Relaxed structures from a DFT study of gaseous AlH2(NMe2); name: (dimethylamido)dihydridoaluminium

They can include metastable forms and fragments. An ion may have rearranged or come apart. Learned potentials proposed many of the starting structures.

The cation of AlH2(NMe2) (1 Al, 2 C, 8 H and 1 N atoms, charge +1, doublet), relaxed in ωB97X-D3(BJ):
12
pbc="F F F"
Al -1.652 -0.856 -0.684
H -1.34 -1.639 -1.992
H -2.847 -0.526 0.257
C -0.032 0.794 1.176
N -0.033 -0.019 -0.013
C 1.235 -0.172 -0.677
H -0.952 0.66 1.743
H 0.045 1.848 0.869
H 0.848 0.576 1.789
H 1.106 -0.581 -1.678
H 1.772 0.782 -0.704
H 1.849 -0.869 -0.086

The anion of AlH2(NMe2) (1 Al, 2 C, 8 H and 1 N atoms, charge -1, doublet), relaxed in ωB97X-D3(BJ):
12
pbc="F F F"
Al -1.32 -0.71 -1.199
H -0.904 -0.379 -2.741
H -2.804 -0.196 -0.758
C -0.307 0.215 1.336
N -0.069 0.069 -0.072
C 1.334 0.056 -0.377
H -1.382 0.217 1.54
H 0.111 1.162 1.727
H 0.145 -0.599 1.938
H 1.487 -0.058 -1.455
H 1.832 0.994 -0.065
H 1.878 -0.769 0.125
